Relaxed structures: Fm-3m Na2Te(111) on R-3c LaAlO3(0001)

2 cells of Na2Te(111) on 2 of LaAlO3(0001), with [10-1] along [2-1-10]; the film is strained by +4.7% and +4.7% in the plane and −2.7% along its normal. The learned potential PET-MAD placed the film on the substrate, for up to three pairs of terminations. DFT then relaxed up to 6 Å on each side of the interface, with the rest of the substrate held and the rest of the film rigid, and the same atoms of each slab alone.

The strained slab of Fm-3m Na2Te(111) alone (20 Na and 10 Te atoms), relaxed in r2SCAN+rVV10:
30
Lattice="-2.6748 4.6329 0 -8.0244 -4.6329 0 0 0 32" pbc="T T F"
Na -10.202 -0.238 7.135
Na -4.853 -0.238 7.135
Te -7.526 1.305 7.843
Te -2.176 1.305 7.843
Na -7.526 -1.784 8.857
Na -4.851 2.849 8.857
Na -7.527 1.3 10.966
Na -2.177 1.3 10.966
Te -7.527 -1.786 11.944
Te -4.852 2.847 11.944
Na -10.2 -0.239 12.912
Na -4.85 -0.239 12.912
Na -7.525 -1.788 15.033
Na -4.85 2.845 15.033
Te -10.201 -0.242 16.002
Te -4.852 -0.242 16.002
Na -7.525 1.305 16.97
Na -2.175 1.305 16.97
Na -10.199 -0.244 19.09
Na -4.85 -0.244 19.09
Te -7.527 1.303 20.06
Te -2.177 1.303 20.06
Na -7.527 -1.787 21.034
Na -4.852 2.846 21.034
Na -7.517 1.304 23.146
Na -2.168 1.304 23.146
Te -7.519 -1.785 24.159
Te -4.845 2.848 24.159
Na -10.195 -0.237 24.865
Na -4.846 -0.237 24.865
